Relaxed structures: Fm-3m NaF(100) on Pnnm FeSe2(010)

8 cells of NaF(100) on 5 of FeSe2(010), with [001] along [100]; the film is strained by +4.9% and −1.8% in the plane and −0.2% along its normal. The learned potential PET-MAD placed the film on the substrate, for up to three pairs of terminations. DFT then relaxed up to 6 Å on each side of the interface, with the rest of the substrate held and the rest of the film rigid, and the same atoms of each slab alone.

The interface (64 F, 40 Fe, 64 Na and 80 Se atoms), relaxed in r2SCAN+rVV10:
248
Lattice="0 4.7704 0 -17.8582 0 0 0 0 53.76" pbc="T T F"
Se -14.288 3.744 6.642
Se -10.716 3.744 6.642
Se -7.144 3.744 6.642
Se -3.573 3.744 6.642
Se -0.001 3.744 6.642
Fe -16.074 2.478 7.543
Fe -12.503 2.478 7.543
Fe -8.931 2.478 7.543
Fe -5.359 2.478 7.543
Fe -1.788 2.478 7.543
Se -14.288 1.02 8.119
Se -10.716 1.02 8.119
Se -7.145 1.02 8.119
Se -3.573 1.02 8.119
Se -0.001 1.02 8.119
Se -16.074 3.416 9.551
Se -12.503 3.416 9.551
Se -8.931 3.416 9.551
Se -5.359 3.416 9.551
Se -1.788 3.416 9.551
Fe -14.288 4.764 10.304
Fe -10.716 4.764 10.304
Fe -7.145 4.764 10.304
Fe -3.573 4.764 10.304
Fe -0.001 4.764 10.304
Se -16.074 1.367 11.052
Se -12.503 1.367 11.052
Se -8.931 1.367 11.052
Se -5.359 1.367 11.052
Se -1.788 1.367 11.052
Se -14.287 3.752 12.421
Se -10.715 3.752 12.421
Se -7.143 3.752 12.421
Se -3.572 3.752 12.421
Se 0 3.752 12.421
Fe -16.072 2.385 13.171
Fe -12.501 2.385 13.171
Fe -8.929 2.385 13.171
Fe -5.357 2.385 13.171
Fe -1.786 2.385 13.171
Se -14.287 1.018 13.921
Se -10.715 1.018 13.921
Se -7.143 1.018 13.921
Se -3.572 1.018 13.921
Se 0 1.018 13.921
Se -16.072 3.403 15.293
Se -12.501 3.403 15.293
Se -8.929 3.403 15.293
Se -5.357 3.403 15.293
Se -1.786 3.403 15.293
Fe -14.287 0 16.043
Fe -10.715 0 16.043
Fe -7.143 0 16.043
Fe -3.572 0 16.043
Fe 0 0 16.043
Se -16.072 1.367 16.794
Se -12.501 1.367 16.794
Se -8.929 1.367 16.794
Se -5.357 1.367 16.794
Se -1.786 1.367 16.794
Se -14.287 3.752 18.166
Se -10.715 3.752 18.166
Se -7.143 3.752 18.166
Se -3.572 3.752 18.166
Se 0 3.752 18.166
Fe -16.072 2.385 18.916
Fe -12.501 2.385 18.916
Fe -8.929 2.385 18.916
Fe -5.357 2.385 18.916
Fe -1.786 2.385 18.916
Se -14.287 1.018 19.666
Se -10.715 1.018 19.666
Se -7.143 1.018 19.666
Se -3.572 1.018 19.666
Se 0 1.018 19.666
Se -16.072 3.403 21.038
Se -12.501 3.403 21.038
Se -8.929 3.403 21.038
Se -5.357 3.403 21.038
Se -1.786 3.403 21.038
Fe -14.287 0 21.788
Fe -10.715 0 21.788
Fe -7.143 0 21.788
Fe -3.572 0 21.788
Fe 0 0 21.788
Se -16.072 1.367 22.539
Se -12.501 1.367 22.539
Se -8.929 1.367 22.539
Se -5.357 1.367 22.539
Se -1.786 1.367 22.539
Se -14.287 3.749 23.905
Se -10.714 3.748 23.905
Se -7.142 3.752 23.906
Se -3.571 3.755 23.907
Se -0.001 3.753 23.906
Fe -16.074 2.383 24.66
Fe -12.5 2.38 24.662
Fe -8.927 2.381 24.661
Fe -5.355 2.385 24.659
Fe -1.786 2.386 24.659
Se -14.288 1.03 25.395
Se -10.713 1.028 25.394
Se -7.14 1.034 25.398
Se -3.57 1.039 25.4
Se -0.002 1.036 25.399
Se -16.079 3.418 26.817
Se -12.502 3.412 26.817
Se -8.921 3.415 26.817
Se -5.35 3.423 26.816
Se -1.788 3.424 26.815
Fe -14.287 0.071 27.422
Fe -10.712 0.069 27.419
Fe -7.139 0.077 27.426
Fe -3.57 0.083 27.432
Fe -0.001 0.08 27.43
Se -16.064 1.347 28.291
Se -12.497 1.32 28.271
Se -8.934 1.332 28.28
Se -5.361 1.367 28.303
Se -1.782 1.376 28.309
F -14.917 0.427 31.18
F -10.463 0.432 31.169
F -6.001 0.419 31.199
F -1.528 0.415 31.209
Na -17.156 0.479 31.217
Na -12.692 0.469 31.239
Na -8.227 0.474 31.23
Na -3.763 0.483 31.206
Na -14.929 2.83 31.175
Na -10.457 2.829 31.172
Na -5.99 2.834 31.181
Na -1.533 2.836 31.186
F -17.166 2.878 31.186
F -12.696 2.885 31.216
F -8.217 2.882 31.202
F -3.759 2.876 31.17
F -17.154 0.476 33.474
Na -14.923 0.458 33.466
F -12.691 0.475 33.485
Na -10.46 0.457 33.463
F -8.229 0.475 33.48
Na -5.995 0.458 33.471
F -3.763 0.476 33.468
Na -1.53 0.459 33.475
F -14.927 2.843 33.46
F -10.458 2.843 33.459
F -5.991 2.842 33.464
F -1.532 2.842 33.467
Na -17.159 2.86 33.463
Na -12.693 2.858 33.473
Na -8.225 2.857 33.468
Na -3.762 2.861 33.458
Na -17.155 0.472 35.747
F -14.924 0.467 35.746
F -10.459 0.467 35.745
Na -8.227 0.472 35.749
F -5.994 0.467 35.747
Na -3.762 0.472 35.745
F -1.53 0.468 35.748
F -17.156 2.858 35.745
Na -14.924 2.852 35.742
F -12.691 2.857 35.748
Na -10.458 2.853 35.741
F -8.226 2.857 35.747
Na -5.993 2.853 35.743
F -3.762 2.858 35.743
Na -1.53 2.851 35.744
Na -12.691 0.471 35.751
F -17.156 0.47 38.025
Na -14.923 0.47 38.025
F -12.691 0.47 38.025
Na -10.459 0.47 38.025
F -8.226 0.47 38.025
Na -5.994 0.47 38.025
F -3.762 0.47 38.025
Na -1.53 0.47 38.025
Na -17.156 2.855 38.025
F -14.923 2.855 38.025
Na -12.691 2.855 38.025
F -10.459 2.855 38.025
Na -8.226 2.855 38.025
F -5.994 2.855 38.025
Na -3.762 2.855 38.025
F -1.53 2.855 38.025
Na -17.156 0.47 40.292
F -14.923 0.47 40.292
Na -12.691 0.47 40.292
F -10.459 0.47 40.292
Na -8.226 0.47 40.292
F -5.994 0.47 40.292
Na -3.762 0.47 40.292
F -1.53 0.47 40.292
F -17.156 2.855 40.292
Na -14.923 2.855 40.292
F -12.691 2.855 40.292
Na -10.459 2.855 40.292
F -8.226 2.855 40.292
Na -5.994 2.855 40.292
F -3.762 2.855 40.292
Na -1.53 2.855 40.292
F -17.156 0.47 42.56
Na -14.923 0.47 42.56
F -12.691 0.47 42.56
Na -10.459 0.47 42.56
F -8.226 0.47 42.56
Na -5.994 0.47 42.56
F -3.762 0.47 42.56
Na -1.53 0.47 42.56
Na -17.156 2.855 42.56
F -14.923 2.855 42.56
Na -12.691 2.855 42.56
F -10.459 2.855 42.56
Na -8.226 2.855 42.56
F -5.994 2.855 42.56
Na -3.762 2.855 42.56
F -1.53 2.855 42.56
Na -17.151 0.475 44.843
F -14.917 0.471 44.839
Na -12.686 0.475 44.843
F -10.452 0.471 44.839
Na -8.222 0.475 44.843
F -5.988 0.471 44.839
Na -3.757 0.475 44.843
F -1.523 0.471 44.839
F -17.149 2.857 44.839
Na -14.918 2.861 44.843
F -12.685 2.857 44.839
Na -10.454 2.861 44.843
F -8.22 2.857 44.839
Na -5.989 2.861 44.843
F -3.756 2.857 44.839
Na -1.525 2.861 44.843
F -17.155 0.469 47.141
Na -14.924 0.47 47.109
F -12.69 0.469 47.141
Na -10.459 0.47 47.109
F -8.226 0.469 47.141
Na -5.995 0.47 47.109
F -3.761 0.469 47.141
Na -1.53 0.47 47.109
Na -17.156 2.855 47.109
F -14.923 2.854 47.141
Na -12.691 2.855 47.109
F -10.458 2.854 47.141
Na -8.227 2.855 47.109
F -5.994 2.854 47.141
Na -3.762 2.855 47.109
F -1.529 2.854 47.141

The strained slab of Fm-3m NaF(100) alone (64 F and 64 Na atoms), relaxed in r2SCAN+rVV10:
128
Lattice="0 4.7704 0 -17.8582 0 0 0 0 30.24" pbc="T T F"
F -14.924 0.477 7.132
F -10.459 0.479 7.132
F -5.993 0.479 7.13
F -1.53 0.478 7.132
F -17.154 2.861 7.133
F -12.692 2.861 7.13
F -8.226 2.86 7.132
F -3.76 2.861 7.133
Na -17.155 0.478 7.164
Na -12.691 0.475 7.167
Na -8.226 0.478 7.168
Na -3.763 0.478 7.164
Na -14.923 2.859 7.16
Na -10.46 2.865 7.159
Na -5.994 2.868 7.161
Na -1.529 2.865 7.162
F -17.157 0.478 9.436
Na -14.923 0.475 9.43
F -12.691 0.475 9.436
Na -10.46 0.475 9.431
F -8.225 0.473 9.437
Na -5.994 0.473 9.432
F -3.764 0.472 9.436
Na -1.531 0.476 9.432
Na -17.154 2.865 9.432
F -14.922 2.864 9.436
Na -12.691 2.865 9.431
F -10.458 2.864 9.432
Na -8.227 2.858 9.432
F -5.994 2.866 9.434
Na -3.763 2.863 9.43
F -1.529 2.863 9.438
Na -17.154 0.473 11.716
F -14.922 0.476 11.713
Na -12.691 0.472 11.717
F -10.458 0.478 11.714
Na -8.226 0.478 11.717
F -5.994 0.48 11.715
Na -3.761 0.475 11.716
F -1.529 0.477 11.715
F -17.153 2.862 11.717
Na -14.922 2.861 11.716
F -12.688 2.862 11.714
Na -10.458 2.86 11.714
F -8.226 2.861 11.715
Na -5.993 2.866 11.715
F -3.761 2.861 11.715
Na -1.529 2.858 11.716
F -17.153 0.476 13.994
Na -14.921 0.476 13.994
F -12.689 0.476 13.994
Na -10.456 0.476 13.994
F -8.224 0.476 13.994
Na -5.992 0.476 13.994
F -3.76 0.476 13.994
Na -1.527 0.476 13.994
Na -17.153 2.861 13.994
F -14.921 2.861 13.994
Na -12.689 2.861 13.994
F -10.456 2.861 13.994
Na -8.224 2.861 13.994
F -5.992 2.861 13.994
Na -3.76 2.861 13.994
F -1.527 2.861 13.994
Na -17.153 0.476 16.262
F -14.921 0.476 16.262
Na -12.689 0.476 16.262
F -10.456 0.476 16.262
Na -8.224 0.476 16.262
F -5.992 0.476 16.262
Na -3.76 0.476 16.262
F -1.527 0.476 16.262
F -17.153 2.861 16.262
Na -14.921 2.861 16.262
F -12.689 2.861 16.262
Na -10.456 2.861 16.262
F -8.224 2.861 16.262
Na -5.992 2.861 16.262
F -3.76 2.861 16.262
Na -1.527 2.861 16.262
F -17.153 0.476 18.529
Na -14.921 0.476 18.529
F -12.689 0.476 18.529
Na -10.456 0.476 18.529
F -8.224 0.476 18.529
Na -5.992 0.476 18.529
F -3.76 0.476 18.529
Na -1.527 0.476 18.529
Na -17.153 2.861 18.529
F -14.921 2.861 18.529
Na -12.689 2.861 18.529
F -10.456 2.861 18.529
Na -8.224 2.861 18.529
F -5.992 2.861 18.529
Na -3.76 2.861 18.529
F -1.527 2.861 18.529
Na -17.148 0.482 20.813
F -14.915 0.478 20.808
Na -12.684 0.482 20.813
F -10.45 0.478 20.808
Na -8.219 0.482 20.813
F -5.986 0.478 20.808
Na -3.755 0.482 20.813
F -1.521 0.478 20.808
F -17.147 2.863 20.808
Na -14.916 2.867 20.813
F -12.682 2.863 20.808
Na -10.451 2.867 20.813
F -8.218 2.863 20.808
Na -5.987 2.867 20.813
F -3.753 2.863 20.808
Na -1.522 2.867 20.813
F -17.152 0.475 23.11
Na -14.921 0.476 23.078
F -12.688 0.475 23.11
Na -10.457 0.476 23.078
F -8.223 0.475 23.11
Na -5.992 0.476 23.078
F -3.759 0.475 23.11
Na -1.528 0.476 23.078
Na -17.154 2.861 23.078
F -14.92 2.86 23.11
Na -12.689 2.861 23.078
F -10.456 2.86 23.11
Na -8.224 2.861 23.078
F -5.991 2.86 23.11
Na -3.76 2.861 23.078
F -1.526 2.86 23.11
